Relaxed structures from a DFT study of the Si-terminated fluorite NiSi2(111) / 7 atomic planes of Ti-terminated rock-salt TiN(111) / Si-terminated fluorite NiSi2(111) junction

They can include metastable forms and reference structures, such as a clean host or a free molecule. Learned potentials proposed many of the starting structures, and made any amorphous part.

The stack (N36Ni56Si112Ti48), relaxed in r2SCAN under constraints:
252
Lattice="10.1732 0 0 -5.0866 8.8102 0 0 0 47" pbc="T T F"
Si 9.825 0.317 6.5
Si 6.192 1.576 6.5
Si 2.558 2.835 6.5
Si -1.075 4.093 6.5
Si 5.465 5.352 6.5
Si 1.832 6.611 6.5
Si -1.802 7.869 6.5
Ni 4.012 1.157 7.261
Ni 0.378 2.415 7.261
Ni 6.918 3.674 7.261
Ni 3.285 4.932 7.261
Ni -0.348 6.191 7.261
Ni -3.982 7.45 7.261
Ni 2.558 8.708 7.261
Si 1.832 0.737 8.022
Si 8.372 1.996 8.022
Si 4.738 3.254 8.022
Si 1.105 4.513 8.022
Si -2.528 5.771 8.022
Si 4.012 7.03 8.022
Si 0.378 8.289 8.022
Si 4.012 1.157 9.59
Si 0.378 2.415 9.59
Si 6.918 3.674 9.59
Si 3.285 4.932 9.59
Si -0.348 6.191 9.59
Si -3.982 7.45 9.59
Si 2.558 8.708 9.59
Ni 1.832 0.737 10.351
Ni 8.372 1.996 10.351
Ni 4.738 3.254 10.351
Ni 1.105 4.513 10.351
Ni -2.528 5.771 10.351
Ni 4.012 7.03 10.351
Ni 0.378 8.289 10.351
Si 9.825 0.317 11.112
Si 6.192 1.576 11.112
Si 2.558 2.835 11.112
Si -1.075 4.093 11.112
Si 5.465 5.352 11.112
Si 1.832 6.611 11.112
Si -1.802 7.869 11.112
Si 1.817 0.749 12.682
Si 8.361 2.003 12.675
Si 4.732 3.23 12.676
Si 1.109 4.509 12.688
Si -2.519 5.774 12.686
Si 4.008 7.018 12.681
Si 0.394 8.292 12.669
Ni 9.783 0.33 13.435
Ni -1.063 4.091 13.446
Ni 5.465 5.304 13.424
Ni 1.835 6.604 13.447
Ni -1.773 7.909 13.413
Ni 6.194 1.563 13.473
Ni 2.55 2.831 13.455
Si -3.977 7.445 14.081
Si 0.378 2.408 14.248
Si 6.94 3.661 14.231
Si 3.28 4.922 14.236
Si -0.352 6.202 14.188
Si 4.007 1.184 14.263
Si 2.546 8.685 14.266
Si 5.488 5.324 15.747
Si -1.807 7.916 15.735
Si 9.795 0.289 15.769
Si 6.198 1.562 15.807
Si 2.541 2.843 15.82
Si -1.057 4.095 15.787
Si 1.816 6.587 15.791
Ni -3.975 7.432 16.302
Ni 7.002 3.632 16.55
Ni 3.287 4.945 16.544
Ni -0.409 6.231 16.467
Ni 4.017 1.242 16.607
Ni 0.378 2.371 16.567
Ni 2.499 8.629 16.617
Si 8.391 1.837 17.222
Si 4.863 3.387 17.247
Si 1.018 4.565 17.185
Si 0.255 8.315 17.222
Si 1.87 0.562 17.272
Si -2.645 5.813 17.266
Si 4.147 7.077 17.276
Ti 6.312 1.463 19.178
Ti -3.881 7.356 19.215
Ti 3.772 0.049 19.318
Ti 8.798 0.012 19.318
Ti 6.337 4.376 19.328
Ti 1.234 7.357 19.324
Ti 1.186 1.496 19.442
Ti -1.309 2.949 19.374
Ti 3.769 2.916 19.396
Ti 3.766 5.835 19.405
Ti -1.273 5.902 19.371
Ti 1.242 4.396 19.558
N -2.176 7.356 20.444
N 5.477 0.01 20.492
N 2.9 1.458 20.534
N 7.992 1.489 20.509
N 5.467 2.926 20.505
N -2.16 4.435 20.499
N 0.399 5.891 20.547
N 5.473 5.87 20.458
N 2.933 7.337 20.506
N -4.731 8.808 20.467
N 0.353 2.949 20.585
N 2.945 4.381 20.572
Ti 7.165 0.001 21.692
Ti -0.467 1.466 21.749
Ti 4.623 1.471 21.706
Ti 7.156 2.948 21.707
Ti 4.625 4.417 21.748
Ti -3.027 5.89 21.7
Ti -0.481 7.344 21.7
Ti 4.631 7.349 21.704
Ti -3.019 8.794 21.71
Ti 2.085 2.93 21.789
Ti -0.498 4.41 21.771
Ti 2.082 5.889 21.764
N 3.75 0.01 22.97
N 1.212 1.458 23.018
N 6.32 1.484 22.964
N -1.323 2.945 23.008
N 3.783 2.94 23.009
N 1.23 4.402 23.031
N 6.326 4.424 23.001
N -1.334 5.889 22.994
N 3.788 5.865 23.011
N -3.878 7.34 22.993
N 1.225 7.349 22.971
N 3.77 8.803 22.986
Ti 5.46 0.007 24.192
Ti 8.009 1.476 24.232
Ti 0.374 5.872 24.246
Ti -2.184 7.337 24.239
Ti 2.948 7.336 24.241
Ti 2.911 1.475 24.259
Ti 0.372 2.941 24.295
Ti 5.463 2.966 24.255
Ti -2.181 4.41 24.292
Ti 2.931 4.414 24.31
Ti 5.468 5.873 24.312
Ti -4.706 8.801 24.289
N 4.641 1.492 25.42
N -0.504 7.368 25.405
N 2.079 8.788 25.399
N 2.066 0.023 25.489
N -0.46 1.457 25.48
N 2.069 2.944 25.496
N 7.185 2.941 25.5
N -0.48 4.406 25.487
N -3.021 5.896 25.54
N 2.053 5.863 25.481
N 4.601 7.325 25.534
N 4.637 4.404 25.553
Ti 3.78 0.038 26.532
Ti 6.343 1.446 26.509
Ti 1.186 7.353 26.488
Ti 8.809 0 26.609
Ti 3.795 2.897 26.645
Ti -1.303 5.921 26.596
Ti -1.263 2.92 26.7
Ti 1.202 4.378 26.71
Ti 6.358 4.394 26.74
Ti 3.721 5.847 26.694
Ti -3.878 7.388 26.694
Ti 1.22 1.505 26.76
Si 5.958 2.343 28.721
Si -1.323 4.622 28.74
Si 5.354 5.885 28.74
Si -2.113 8.233 28.726
Si -0.478 0.894 28.772
Si 2.45 3.39 28.766
Si 1.909 7.082 28.752
Ni 0.238 2.993 29.335
Ni 7.479 0.496 29.355
Ni 3.82 1.634 29.371
Ni -0.435 6.725 29.353
Ni 3.19 5.431 29.601
Ni -4.181 7.993 29.588
Ni 6.757 4.254 29.662
Si 5.321 0.021 30.13
Si 1.667 1.294 30.197
Si 8.235 2.55 30.195
Si 0.96 5.053 30.192
Si 3.848 7.577 30.243
Si 4.589 3.761 30.269
Si -2.667 6.328 30.256
Si 7.481 0.452 31.706
Si 3.858 1.671 31.716
Si 0.227 2.967 31.707
Si -0.477 6.742 31.703
Si -4.14 7.996 31.846
Si 6.764 4.219 31.892
Si 3.136 5.462 31.852
Ni 5.319 0.02 32.519
Ni 1.676 1.307 32.535
Ni 8.251 2.522 32.541
Ni 0.935 5.047 32.538
Ni 4.574 3.751 32.587
Ni -2.646 6.342 32.575
Ni 3.831 7.586 32.567
Si -0.495 0.86 33.321
Si 6.055 2.098 33.309
Si 2.394 3.376 33.326
Si -1.22 4.632 33.32
Si 5.313 5.892 33.301
Si 1.662 7.152 33.307
Si -1.941 8.434 33.311
Si 5.315 0.02 34.882
Si 1.682 1.279 34.882
Si 8.222 2.537 34.882
Si 4.589 3.796 34.882
Si 0.955 5.055 34.882
Si -2.678 6.313 34.882
Si 3.862 7.572 34.882
Ni 9.675 0.859 35.643
Ni 6.042 2.118 35.643
Ni 2.409 3.376 35.643
Ni -1.225 4.635 35.643
Ni 5.315 5.894 35.643
Ni 1.682 7.152 35.643
Ni -1.951 8.411 35.643
Si 7.495 0.44 36.403
Si 3.862 1.698 36.403
Si 0.229 2.957 36.403
Si 6.769 4.215 36.403
Si 3.135 5.474 36.403
Si -0.498 6.733 36.403
Si -4.131 7.991 36.403
Si 9.675 0.859 37.972
Si 6.042 2.118 37.972
Si 2.409 3.376 37.972
Si -1.225 4.635 37.972
Si 5.315 5.894 37.972
Si 1.682 7.152 37.972
Si -1.951 8.411 37.972
Ni 7.495 0.44 38.732
Ni 3.862 1.698 38.732
Ni 0.229 2.957 38.732
Ni 6.769 4.215 38.732
Ni 3.135 5.474 38.732
Ni -0.498 6.733 38.732
Ni -4.131 7.991 38.732
Si 5.315 0.02 39.493
Si 1.682 1.279 39.493
Si 8.222 2.537 39.493
Si 4.589 3.796 39.493
Si 0.955 5.055 39.493
Si -2.678 6.313 39.493
Si 3.862 7.572 39.493

The stack (N36Ni56Si112Ti48), relaxed in r2SCAN under constraints:
252
Lattice="10.1732 0 0 -5.0866 8.8102 0 0 0 47" pbc="T T F"
Si 5.092 1.035 6.5
Si 1.458 2.294 6.5
Si 7.998 3.552 6.5
Si 4.365 4.811 6.5
Si 0.732 6.07 6.5
Si -2.902 7.328 6.5
Si 3.638 8.587 6.5
Ni 2.912 0.616 7.261
Ni -0.722 1.874 7.261
Ni 5.818 3.133 7.261
Ni 2.185 4.391 7.261
Ni -1.448 5.65 7.261
Ni 5.092 6.909 7.261
Ni 1.458 8.167 7.261
Si 0.732 0.196 8.022
Si 7.272 1.455 8.022
Si 3.638 2.713 8.022
Si 0.005 3.972 8.022
Si 6.545 5.231 8.022
Si 2.912 6.489 8.022
Si -0.722 7.748 8.022
Si 2.912 0.616 9.59
Si -0.722 1.874 9.59
Si 5.818 3.133 9.59
Si 2.185 4.391 9.59
Si -1.448 5.65 9.59
Si 5.092 6.909 9.59
Si 1.458 8.167 9.59
Ni 0.732 0.196 10.351
Ni 7.272 1.455 10.351
Ni 3.638 2.713 10.351
Ni 0.005 3.972 10.351
Ni 6.545 5.231 10.351
Ni 2.912 6.489 10.351
Ni -0.722 7.748 10.351
Si 5.092 1.035 11.112
Si 1.458 2.294 11.112
Si 7.998 3.552 11.112
Si 4.365 4.811 11.112
Si 0.732 6.07 11.112
Si -2.902 7.328 11.112
Si 3.638 8.587 11.112
Si 0.721 0.219 12.683
Si 7.269 1.455 12.67
Si 3.632 2.693 12.683
Si 0.026 3.974 12.686
Si 6.55 5.234 12.691
Si 2.912 6.489 12.675
Si -0.702 7.752 12.668
Ni 8.028 3.537 13.424
Ni 4.342 4.779 13.429
Ni -2.882 7.377 13.403
Ni 3.607 8.602 13.448
Ni 5.101 1.014 13.463
Ni 1.458 2.299 13.473
Ni 0.756 6.077 13.455
Si -1.447 5.662 14.133
Si 5.101 6.909 14.098
Si 5.835 3.127 14.171
Si 2.917 0.648 14.275
Si -0.706 1.864 14.272
Si 2.169 4.386 14.299
Si 1.458 8.156 14.286
Si 8.021 3.551 15.746
Si -2.895 7.372 15.72
Si 5.111 1.027 15.802
Si 4.367 4.801 15.753
Si 0.73 6.07 15.807
Si 3.625 8.574 15.788
Si 1.455 2.302 15.861
Ni 5.109 6.886 16.327
Ni 5.894 3.131 16.445
Ni -1.502 5.689 16.38
Ni 2.956 0.693 16.619
Ni -0.704 1.819 16.612
Ni 2.135 4.405 16.657
Ni 1.436 8.133 16.658
Si 7.277 1.4 17.21
Si -0.214 4.031 17.24
Si -0.788 7.724 17.239
Si 3.813 2.882 17.259
Si 6.513 5.268 17.256
Si 3.015 6.53 17.254
Si -4.265 8.795 17.274
Ti 5.54 0.908 19.218
Ti 5.49 6.81 19.248
Ti 5.546 3.824 19.312
Ti -2.047 5.368 19.299
Ti 0.475 6.84 19.307
Ti 2.935 8.292 19.284
Ti 8.121 2.41 19.352
Ti 2.974 5.293 19.414
Ti -2.118 8.315 19.358
Ti 0.414 0.958 19.463
Ti 2.974 2.374 19.462
Ti 0.49 3.87 19.522
N -2.959 6.81 20.443
N 7.216 0.947 20.501
N 4.687 2.381 20.512
N 7.247 3.892 20.458
N 4.697 5.317 20.46
N -0.381 5.36 20.517
N 2.156 6.811 20.514
N -0.401 8.275 20.499
N 4.665 8.269 20.481
N 2.112 0.914 20.567
N -0.409 2.43 20.582
N 2.174 3.851 20.602
Ti 3.84 0.928 21.738
Ti 8.925 0.928 21.729
Ti 6.382 2.416 21.686
Ti -1.27 3.882 21.749
Ti 6.384 5.346 21.686
Ti -1.258 6.8 21.71
Ti 3.852 6.808 21.699
Ti -3.791 8.247 21.736
Ti 1.288 8.277 21.697
Ti 1.301 2.392 21.801
Ti 3.856 3.883 21.758
Ti 1.294 5.35 21.768
N 0.446 0.918 23.015
N 5.529 0.94 22.968
N 2.996 2.396 23.027
N 8.079 2.416 22.98
N 0.449 3.885 23.031
N 5.553 3.878 22.992
N 3.005 5.331 23.011
N -2.098 5.362 23.002
N 0.435 6.816 22.987
N 5.538 6.784 22.995
N -2.114 8.269 23.003
N 2.991 8.26 22.966
Ti 7.226 0.942 24.194
Ti 2.145 6.796 24.232
Ti -0.418 8.262 24.238
Ti 4.709 8.263 24.248
Ti 2.144 0.919 24.309
Ti -0.399 2.407 24.265
Ti 4.685 2.407 24.254
Ti 2.151 3.869 24.3
Ti 7.23 3.899 24.257
Ti -0.413 5.339 24.298
Ti 4.697 5.347 24.288
Ti -2.945 6.802 24.311
N 8.933 0.904 25.413
N 6.413 2.422 25.424
N 1.264 8.294 25.395
N 3.838 0.955 25.485
N 1.308 2.39 25.495
N -1.226 3.875 25.511
N 3.841 3.873 25.496
N 1.283 5.334 25.484
N -1.258 6.829 25.538
N 3.821 6.785 25.483
N -3.808 8.255 25.542
N 6.4 5.336 25.552
Ti 5.552 0.963 26.526
Ti 8.109 2.376 26.529
Ti 2.949 8.274 26.482
Ti 0.402 0.926 26.639
Ti 5.559 3.831 26.632
Ti 0.466 6.853 26.589
Ti 0.502 3.854 26.718
Ti -2.05 5.333 26.74
Ti 2.961 5.306 26.697
Ti 5.487 6.776 26.704
Ti -2.106 8.322 26.689
Ti 2.985 2.431 26.768
Si 4.756 0.429 28.735
Si 7.748 3.34 28.724
Si 0.485 5.604 28.749
Si -3.039 6.866 28.742
Si 3.706 8.095 28.748
Si 1.298 1.896 28.783
Si 4.26 4.41 28.758
Ni 2.043 3.984 29.337
Ni 1.353 7.723 29.34
Ni 9.271 1.5 29.374
Ni 5.612 2.629 29.371
Ni 2.683 0.18 29.571
Ni 4.982 6.44 29.623
Ni -1.621 5.246 29.661
Si 7.114 1.016 30.132
Si 3.461 2.289 30.195
Si -0.142 3.55 30.205
Si 2.753 6.053 30.191
Si -0.879 7.325 30.248
Si 6.379 4.759 30.275
Si -4.537 8.578 30.254
Si 9.275 1.453 31.719
Si 5.653 2.669 31.717
Si 2.026 3.968 31.709
Si 1.316 7.741 31.698
Si 2.737 0.188 31.838
Si -1.615 5.218 31.893
Si 4.932 6.466 31.868
Ni 7.112 1.018 32.521
Ni 3.471 2.303 32.536
Ni -0.124 3.524 32.547
Ni 2.727 6.047 32.542
Ni 6.37 4.749 32.592
Ni -0.855 7.344 32.57
Ni -4.545 8.592 32.576
Si 4.94 0.622 33.313
Si 1.302 1.863 33.327
Si 7.851 3.096 33.313
Si 4.188 4.374 33.328
Si 0.574 5.635 33.323
Si -3.065 6.892 33.305
Si 3.457 8.152 33.311
Si 7.114 1.021 34.885
Si 3.48 2.28 34.885
Si -0.153 3.538 34.885
Si 6.387 4.797 34.885
Si 2.754 6.056 34.885
Si -0.88 7.314 34.885
Si -4.513 8.573 34.885
Ni 4.934 0.602 35.646
Ni 1.3 1.86 35.646
Ni 7.84 3.119 35.646
Ni 4.207 4.377 35.646
Ni 0.574 5.636 35.646
Ni -3.06 6.895 35.646
Ni 3.48 8.153 35.646
Si 2.754 0.182 36.407
Si 9.294 1.441 36.407
Si 5.66 2.699 36.407
Si 2.027 3.958 36.407
Si -1.606 5.216 36.407
Si 4.934 6.475 36.407
Si 1.3 7.734 36.407
Si 4.934 0.602 37.975
Si 1.3 1.86 37.975
Si 7.84 3.119 37.975
Si 4.207 4.377 37.975
Si 0.574 5.636 37.975
Si -3.06 6.895 37.975
Si 3.48 8.153 37.975
Ni 2.754 0.182 38.736
Ni 9.294 1.441 38.736
Ni 5.66 2.699 38.736
Ni 2.027 3.958 38.736
Ni -1.606 5.216 38.736
Ni 4.934 6.475 38.736
Ni 1.3 7.734 38.736
Si 7.114 1.021 39.497
Si 3.48 2.28 39.497
Si -0.153 3.538 39.497
Si 6.387 4.797 39.497
Si 2.754 6.056 39.497
Si -0.88 7.314 39.497
Si -4.513 8.573 39.497

The stack (N36Ni56Si112Ti48), relaxed in r2SCAN under constraints:
252
Lattice="10.1732 0 0 -5.0866 8.8102 0 0 0 47" pbc="T T F"
Si 2.18 0.42 6.5
Si 8.72 1.678 6.5
Si 5.087 2.937 6.5
Si 1.453 4.195 6.5
Si -2.18 5.454 6.5
Si 4.36 6.713 6.5
Si 0.727 7.971 6.5
Ni 0 0 7.261
Ni 6.54 1.259 7.261
Ni 2.907 2.517 7.261
Ni -0.727 3.776 7.261
Ni 5.813 5.034 7.261
Ni 2.18 6.293 7.261
Ni -1.453 7.552 7.261
Si 4.36 0.839 8.022
Si 0.727 2.098 8.022
Si 7.267 3.356 8.022
Si 3.633 4.615 8.022
Si 0 5.873 8.022
Si -3.633 7.132 8.022
Si 2.907 8.391 8.022
Si 0 0 9.59
Si 6.54 1.259 9.59
Si 2.907 2.517 9.59
Si -0.727 3.776 9.59
Si 5.813 5.034 9.59
Si 2.18 6.293 9.59
Si -1.453 7.552 9.59
Ni 4.36 0.839 10.351
Ni 0.727 2.098 10.351
Ni 7.267 3.356 10.351
Ni 3.633 4.615 10.351
Ni 0 5.873 10.351
Ni -3.633 7.132 10.351
Ni 2.907 8.391 10.351
Si 2.18 0.42 11.112
Si 8.72 1.678 11.112
Si 5.087 2.937 11.112
Si 1.453 4.195 11.112
Si -2.18 5.454 11.112
Si 4.36 6.713 11.112
Si 0.727 7.971 11.112
Si 4.358 0.835 12.671
Si 0.718 2.074 12.684
Si 7.29 3.355 12.686
Si 3.637 4.615 12.692
Si -0.002 5.875 12.673
Si -3.617 7.132 12.668
Si 2.896 8.41 12.684
Ni 5.121 2.917 13.423
Ni 1.423 4.166 13.421
Ni 4.375 6.756 13.408
Ni 2.188 0.391 13.459
Ni 8.72 1.677 13.476
Ni -2.156 5.462 13.455
Ni 0.7 7.984 13.452
Si 2.919 2.511 14.147
Si 5.815 5.043 14.135
Si 2.186 6.288 14.107
Si 0.007 0.026 14.281
Si 6.558 1.244 14.284
Si -0.745 3.765 14.293
Si -1.451 7.541 14.288
Si 5.108 2.928 15.746
Si 1.446 4.179 15.742
Si 4.365 6.743 15.726
Si 2.198 0.405 15.8
Si -2.18 5.455 15.803
Si 0.717 7.957 15.797
Si 8.72 1.677 15.865
Ni 2.192 6.252 16.34
Ni 2.965 2.518 16.405
Ni 5.766 5.069 16.382
Ni 0.047 0.062 16.627
Ni 6.563 1.197 16.632
Ni -0.787 3.782 16.647
Ni -1.461 7.522 16.66
Si 4.349 0.812 17.219
Si 0.085 5.888 17.248
Si -3.671 7.104 17.234
Si 0.897 2.273 17.266
Si 7.038 3.416 17.252
Si 3.611 4.625 17.256
Si 2.995 8.161 17.27
Ti 2.69 0.21 19.239
Ti 2.694 3.139 19.302
Ti 5.269 4.682 19.298
Ti -2.38 6.148 19.287
Ti 2.634 6.127 19.259
Ti 0.081 7.6 19.285
Ti 5.272 1.719 19.37
Ti 0.118 4.604 19.401
Ti 5.203 7.627 19.366
Ti 7.74 0.27 19.479
Ti 0.127 1.679 19.472
Ti 7.808 3.181 19.51
N 4.359 6.12 20.445
N 4.362 0.256 20.507
N 1.837 1.691 20.508
N 4.393 3.2 20.457
N 1.842 4.629 20.457
N 6.939 4.667 20.516
N -0.7 6.122 20.511
N -3.254 7.581 20.505
N 1.811 7.585 20.489
N 9.436 0.224 20.577
N 6.915 1.743 20.587
N -0.678 3.164 20.594
Ti 0.99 0.238 21.747
Ti 6.069 0.243 21.736
Ti 3.523 1.727 21.695
Ti 3.53 4.654 21.687
Ti 1 6.119 21.697
Ti 6.064 6.107 21.712
Ti -1.563 7.585 21.701
Ti 3.531 7.555 21.739
Ti 8.62 1.709 21.799
Ti 1.003 3.191 21.754
Ti 6.05 3.192 21.75
Ti -1.555 4.661 21.766
N 2.678 0.247 22.978
N 7.771 0.232 23.012
N 0.15 1.71 23.031
N 5.219 1.729 22.988
N 2.697 3.191 23
N 7.768 3.198 23.029
N 0.148 4.644 23.012
N 5.219 4.667 23
N -2.421 6.121 22.991
N 2.684 6.097 22.992
N 0.132 7.572 22.968
N 5.218 7.574 23.004
Ti 4.375 0.256 24.199
Ti -0.725 6.117 24.242
Ti 1.838 7.575 24.232
Ti 9.476 0.233 24.289
Ti 1.84 1.724 24.272
Ti 6.915 1.712 24.264
Ti -0.701 3.17 24.306
Ti 4.384 3.201 24.268
Ti 6.908 4.647 24.293
Ti 1.829 4.659 24.275
Ti 4.374 6.11 24.301
Ti -3.252 7.575 24.251
N 6.098 0.231 25.434
N -1.594 7.584 25.441
N 0.995 0.244 25.484
N 8.642 1.688 25.483
N 3.544 1.754 25.455
N 0.983 3.193 25.505
N 6.074 3.194 25.515
N -1.582 4.643 25.492
N 3.535 4.666 25.536
N 0.962 6.11 25.463
N 6.06 6.109 25.53
N 3.544 7.559 25.5
Ti 2.72 0.269 26.539
Ti 0.098 7.614 26.46
Ti 7.787 0.209 26.579
Ti 5.238 1.693 26.553
Ti 7.763 3.137 26.65
Ti 2.688 3.217 26.668
Ti 0.094 4.677 26.679
Ti -2.431 6.116 26.662
Ti 2.653 6.146 26.684
Ti 5.263 7.56 26.711
Ti 0.178 1.7 26.756
Ti 5.212 4.642 26.812
Si 8.491 1.141 28.75
Si 4.548 2.406 28.745
Si -2.487 4.684 28.749
Si -3.353 8.597 28.741
Si 1.051 3.487 28.757
Si 4.082 6.123 28.765
Si 0.476 7.162 28.777
Ni 4.04 0.163 29.258
Ni 6.828 2.665 29.415
Ni 6.238 6.44 29.354
Ni 2.615 7.75 29.435
Ni 3.243 4.06 29.468
Ni -0.369 5.173 29.594
Ni 0.384 1.451 29.671
Si 6.188 0.572 30.145
Si 2.568 1.874 30.2
Si 5.459 4.39 30.2
Si 1.811 5.652 30.241
Si -1.8 6.911 30.164
Si 4.767 8.141 30.228
Si -1.116 3.1 30.271
Si 4.018 0.179 31.663
Si 6.883 2.684 31.741
Si 6.202 6.475 31.72
Si 3.276 3.986 31.779
Si -0.37 5.214 31.844
Si 2.563 7.741 31.755
Si 0.37 1.449 31.898
Ni 6.176 0.589 32.516
Ni 2.6 1.871 32.536
Ni 5.463 4.391 32.528
Ni -1.821 6.924 32.524
Ni -1.133 3.118 32.585
Ni 1.822 5.658 32.56
Ni 4.741 8.118 32.556
Si 8.351 1.003 33.304
Si 4.751 2.284 33.308
Si 1.094 3.541 33.298
Si -2.551 4.821 33.315
Si 4.004 6.051 33.32
Si 0.358 7.327 33.302
Si -3.254 8.586 33.311
Si 6.176 0.608 34.875
Si 2.543 1.867 34.875
Si -1.091 3.125 34.875
Si 5.449 4.384 34.875
Si 1.816 5.643 34.875
Si -1.817 6.901 34.875
Si 4.723 8.16 34.875
Ni 8.356 1.028 35.636
Ni 4.722 2.286 35.636
Ni 1.089 3.545 35.636
Ni -2.544 4.804 35.636
Ni 3.996 6.062 35.636
Ni 0.363 7.321 35.636
Ni -3.271 8.579 35.636
Si 3.996 0.189 36.397
Si 0.363 1.447 36.397
Si 6.902 2.706 36.397
Si 3.269 3.965 36.397
Si -0.364 5.223 36.397
Si 6.176 6.482 36.397
Si 2.543 7.74 36.397
Si 8.356 1.028 37.965
Si 4.723 2.286 37.965
Si 1.089 3.545 37.965
Si -2.544 4.804 37.965
Si 3.996 6.062 37.965
Si 0.363 7.321 37.965
Si -3.271 8.579 37.965
Ni 3.996 0.189 38.726
Ni 0.363 1.447 38.726
Ni 6.902 2.706 38.726
Ni 3.269 3.965 38.726
Ni -0.364 5.223 38.726
Ni 6.176 6.482 38.726
Ni 2.543 7.74 38.726
Si 6.176 0.608 39.487
Si 2.543 1.867 39.487
Si -1.091 3.125 39.487
Si 5.449 4.384 39.487
Si 1.816 5.643 39.487
Si -1.817 6.901 39.487
Si 4.723 8.16 39.487
